Relaxed structures from a DFT study of a free-standing (011) film of 6 cation layers cut from polar orthorhombic (Pca21) Hf0.5Zr0.5O2; polar axis c, Hf and Zr in alternate planes, with 3 H2O taken up on each face and 1 × (H⁺ taken off on the positive face and H⁺ added on the negative face) per 37 Å² cell

They can include metastable forms, forms that only their symmetry keeps from distorting, and reference structures, such as a clean host or a free molecule. Many lattices were held, and may come from another functional. Learned potentials proposed many of the starting structures, and made any amorphous part.

A film (12 H, 6 Hf, 30 O and 6 Zr atoms), relaxed in r2SCAN+rVV10:
54
Lattice="5.2481 0 0 0.0182 7.1418 0 0 0 28.2" pbc="T T F"
H 2.733 1.56 6.982
O 2.605 2.09 7.769
H 3.069 3.635 7.751
O 3.364 4.555 8.023
H 4.358 4.567 8.143
H 0.206 5.917 8.545
O 0.594 5.034 8.669
H 5.075 2.738 9.126
O 3.804 6.953 9.486
Hf 2.65 1.574 9.728
Zr 2.345 5.454 9.75
O 1.234 0.161 9.801
O 4.573 2.556 9.929
O 1.878 3.347 10.366
O 3.87 5.121 11.28
Zr 5.013 7.052 11.276
Hf 0.179 3.615 11.573
O 1.247 5.491 11.616
O 3.25 1.005 11.69
O 0.627 1.58 12.17
O 3.967 3.378 13.099
Hf 2.797 5.251 13.18
Zr 2.389 1.783 13.332
O 1.34 3.686 13.384
O 4.54 6.369 13.409
O 1.907 6.902 13.968
O 3.819 1.556 14.885
Zr 5.027 3.459 14.971
Hf 0.147 7.095 15.082
O 1.18 1.842 15.2
O 3.238 4.617 15.187
O 0.61 5.138 15.751
Hf 2.745 1.629 16.701
O 3.977 6.958 16.692
O 1.369 0.039 17.016
O 4.463 2.827 16.951
Zr 2.452 5.285 16.973
O 1.861 3.292 17.47
O 3.917 5.083 18.412
Zr 5.062 6.858 18.488
Hf 0.095 3.556 18.597
O 3.292 1.075 18.79
O 1.154 5.325 18.816
H 1.663 1.369 19.198
O 0.696 1.542 19.233
H 3.504 1.767 19.451
H 2.174 5.268 20.233
O 4.313 3.215 20.36
O 4.69 6.65 20.728
H 4.707 2.557 20.943
H 3.848 6.096 20.932
H 3.167 4.349 20.959
O 2.63 5.17 21.098
H 0.165 6.238 21.218

A film (12 H, 6 Hf, 30 O and 6 Zr atoms), relaxed in r2SCAN+rVV10:
54
Lattice="5.2481 0 0 0.0182 7.1418 0 0 0 28.2" pbc="T T F"
H 2.605 1.681 7.017
O 2.549 2.243 7.793
H 3.43 3.758 7.789
H 1.254 4.066 7.843
O 3.66 4.667 8.093
H 4.673 4.806 8.138
O 0.95 4.872 8.287
H 5.069 2.633 9.113
O 3.799 7 9.465
O 1.22 0.13 9.727
Hf 2.621 1.573 9.726
Zr 2.38 5.481 9.687
O 4.568 2.532 9.928
O 1.887 3.352 10.378
O 3.894 5.125 11.22
Zr 5.012 7.063 11.225
Hf 0.184 3.618 11.557
O 1.251 5.501 11.551
O 3.234 0.989 11.68
O 0.628 1.579 12.139
O 3.955 3.383 13.065
Hf 2.795 5.262 13.131
Zr 2.382 1.791 13.308
O 1.329 3.701 13.358
O 4.541 6.36 13.372
O 1.901 6.899 13.94
O 3.811 1.557 14.853
Zr 5.014 3.465 14.942
Hf 0.138 7.095 15.048
O 3.226 4.623 15.149
O 1.169 1.844 15.165
O 0.596 5.141 15.726
Hf 2.733 1.63 16.669
O 3.967 6.96 16.659
O 4.45 2.831 16.919
Zr 2.441 5.287 16.937
O 1.358 0.042 16.984
O 1.849 3.293 17.436
O 3.904 5.085 18.38
Zr 5.049 6.86 18.456
Hf 0.083 3.559 18.565
O 3.279 1.077 18.758
O 1.142 5.327 18.783
H 1.648 1.371 19.168
O 0.682 1.545 19.203
H 3.492 1.77 19.419
H 2.158 5.271 20.199
O 4.301 3.22 20.328
O 4.68 6.645 20.698
H 4.695 2.563 20.911
H 3.149 4.352 20.927
H 3.836 6.096 20.901
O 2.612 5.173 21.066
H 0.154 6.225 21.183

A film (12 H, 6 Hf, 30 O and 6 Zr atoms), relaxed in r2SCAN+rVV10:
54
Lattice="5.2481 0 0 0.0182 7.1418 0 0 0 28.3" pbc="T T F"
H 2.683 1.451 7.023
O 2.578 1.985 7.81
H 3.024 3.733 7.802
O 3.332 4.58 8.181
H 4.934 4.757 8.29
O 0.517 5.276 8.529
H 0.116 6.162 8.642
H 5.062 2.663 9.179
O 3.862 6.977 9.563
Hf 2.658 1.588 9.764
Zr 2.433 5.441 9.769
O 1.271 0.148 9.868
O 4.57 2.559 10.001
O 1.833 3.365 10.357
O 3.874 5.12 11.325
Zr 5.041 7.066 11.349
Hf 0.191 3.615 11.642
O 1.245 5.472 11.657
O 3.257 1.013 11.753
O 0.643 1.591 12.232
O 3.974 3.385 13.161
Hf 2.798 5.255 13.228
Zr 2.406 1.781 13.393
O 1.353 3.687 13.446
O 4.546 6.37 13.466
O 1.91 6.901 14.021
O 3.829 1.556 14.947
Zr 5.034 3.462 15.033
Hf 0.154 7.096 15.143
O 3.245 4.624 15.244
O 1.187 1.841 15.261
O 0.618 5.14 15.811
Hf 2.752 1.63 16.762
O 3.987 6.96 16.754
O 4.468 2.832 17.011
Zr 2.462 5.284 17.031
O 1.379 0.038 17.076
O 1.868 3.293 17.529
O 3.925 5.085 18.473
Zr 5.072 6.859 18.55
Hf 0.103 3.558 18.658
O 3.301 1.078 18.851
O 1.162 5.326 18.877
H 1.671 1.371 19.258
O 0.704 1.544 19.292
H 3.513 1.769 19.513
H 2.183 5.269 20.293
O 4.325 3.218 20.422
O 4.7 6.65 20.79
H 4.719 2.56 21.005
H 3.176 4.351 21.022
H 3.858 6.098 20.993
O 2.638 5.172 21.16
H 0.175 6.234 21.277

A film (12 H, 6 Hf, 30 O and 6 Zr atoms), relaxed in r2SCAN+rVV10:
54
Lattice="5.2481 0 0 0.0182 7.1418 0 0 0 28.4" pbc="T T F"
H 2.737 1.56 7.01
O 2.608 2.092 7.796
H 3.072 3.636 7.776
O 3.366 4.556 8.047
H 4.36 4.57 8.168
H 0.207 5.92 8.568
O 0.595 5.038 8.691
H 5.075 2.739 9.152
O 3.804 6.955 9.51
O 1.234 0.163 9.825
Hf 2.65 1.577 9.755
Zr 2.345 5.457 9.773
O 4.573 2.557 9.955
O 1.878 3.35 10.392
O 3.869 5.121 11.303
Zr 5.012 7.054 11.299
Hf 0.178 3.618 11.599
O 1.248 5.494 11.64
O 3.251 1.008 11.715
O 0.628 1.58 12.198
O 3.969 3.382 13.126
Hf 2.794 5.249 13.204
Zr 2.392 1.793 13.357
O 1.336 3.692 13.407
O 4.538 6.365 13.429
O 1.912 6.904 13.995
O 3.823 1.564 14.908
Zr 5.026 3.46 15.008
Hf 0.144 7.116 15.089
O 1.185 1.856 15.213
O 3.226 4.59 15.221
O 0.609 5.15 15.775
Hf 2.743 1.643 16.735
O 3.945 6.931 16.663
O 1.316 0.083 17.028
O 4.476 2.793 17.002
Zr 2.43 5.31 16.982
O 1.84 3.296 17.515
O 3.92 5.072 18.422
Zr 5.033 6.863 18.462
Hf 0.117 3.575 18.654
O 3.293 1.038 18.753
O 1.16 5.364 18.802
H 2.542 1.17 19.354
O 0.682 1.542 19.362
H 0.285 1.504 20.242
H 2.194 5.27 20.214
O 4.801 3.65 20.634
O 4.763 6.646 20.736
H 3.854 6.227 20.923
H 3.27 4.493 21.008
H 0.127 5.95 21.024
O 2.623 5.232 21.098
H 0.046 3.325 21.39

A film (12 H, 6 Hf, 30 O and 6 Zr atoms), relaxed in r2SCAN+rVV10:
54
Lattice="5.2481 0 0 0.0182 7.1418 0 0 0 28.4" pbc="T T F"
H 2.745 1.542 6.977
H 3.072 3.621 7.742
O 2.611 2.075 7.76
O 3.364 4.542 8.014
H 4.359 4.556 8.135
H 0.205 5.906 8.533
O 0.593 5.024 8.658
H 5.072 2.723 9.118
O 3.801 6.941 9.476
Hf 2.648 1.563 9.72
Zr 2.343 5.443 9.739
O 1.231 0.15 9.791
O 4.571 2.542 9.922
O 1.874 3.335 10.357
O 3.867 5.107 11.27
Zr 5.009 7.039 11.266
Hf 0.175 3.604 11.565
O 1.246 5.481 11.606
O 3.246 0.992 11.681
O 0.624 1.566 12.164
O 3.964 3.367 13.091
Hf 2.791 5.237 13.172
Zr 2.387 1.779 13.322
O 1.332 3.679 13.373
O 4.534 6.352 13.398
O 1.907 6.889 13.966
O 3.819 1.547 14.873
Zr 5.021 3.446 14.972
Hf 0.138 7.104 15.06
O 1.182 1.843 15.176
O 3.223 4.576 15.186
O 0.602 5.138 15.74
O 3.939 6.92 16.642
Hf 2.738 1.628 16.7
Zr 2.42 5.306 16.945
O 1.304 0.081 17.001
O 4.477 2.768 16.964
O 1.844 3.283 17.475
O 3.906 5.047 18.386
Zr 5.017 6.848 18.448
Hf 0.121 3.561 18.602
O 3.275 1.04 18.741
O 1.152 5.354 18.738
H 2.478 1.144 19.289
O 0.652 1.519 19.347
H 2.252 4.967 20.167
H 0.374 1.605 20.27
O 5.058 3.732 20.642
O 4.743 6.412 20.694
H 4.996 5.441 20.759
H 4.135 3.761 20.954
H 3.826 6.389 21.011
O 2.486 4.725 21.087
H 1.651 4.366 21.423

A film (12 H, 6 Hf, 30 O and 6 Zr atoms), relaxed in r2SCAN+rVV10:
54
Lattice="5.2481 0 0 0.0182 7.1418 0 0 0 28.3" pbc="T T F"
H 2.599 1.667 6.993
O 2.548 2.226 7.771
H 3.442 3.736 7.766
H 1.269 4.039 7.818
O 3.675 4.644 8.071
H 4.688 4.78 8.114
O 0.965 4.847 8.258
H 5.08 2.606 9.089
O 3.806 6.979 9.44
O 1.227 0.108 9.7
Hf 2.627 1.551 9.703
Zr 2.388 5.459 9.661
O 4.576 2.507 9.904
O 1.895 3.33 10.357
O 3.901 5.103 11.193
Zr 5.018 7.042 11.199
Hf 0.19 3.597 11.534
O 1.259 5.481 11.525
O 3.241 0.967 11.656
O 0.635 1.556 12.118
O 3.963 3.365 13.041
Hf 2.799 5.238 13.104
Zr 2.392 1.779 13.283
O 1.332 3.685 13.332
O 4.547 6.332 13.343
O 1.914 6.878 13.917
O 3.824 1.543 14.825
Zr 5.02 3.444 14.929
Hf 0.143 7.092 15.004
O 1.183 1.836 15.129
O 3.222 4.574 15.133
O 0.603 5.13 15.701
O 3.944 6.912 16.58
Hf 2.741 1.621 16.653
O 1.315 0.063 16.945
O 4.472 2.775 16.918
Zr 2.429 5.29 16.897
O 1.838 3.275 17.431
O 3.917 5.053 18.34
Zr 5.031 6.842 18.379
Hf 0.114 3.556 18.571
O 3.29 1.018 18.67
O 1.159 5.344 18.72
H 2.541 1.151 19.272
O 0.678 1.522 19.28
H 2.188 5.244 20.133
H 0.279 1.486 20.159
O 4.8 3.63 20.552
O 4.754 6.626 20.653
H 3.846 6.205 20.841
H 3.266 4.468 20.927
H 0.119 5.932 20.944
O 2.617 5.206 21.018
H 0.05 3.31 21.307
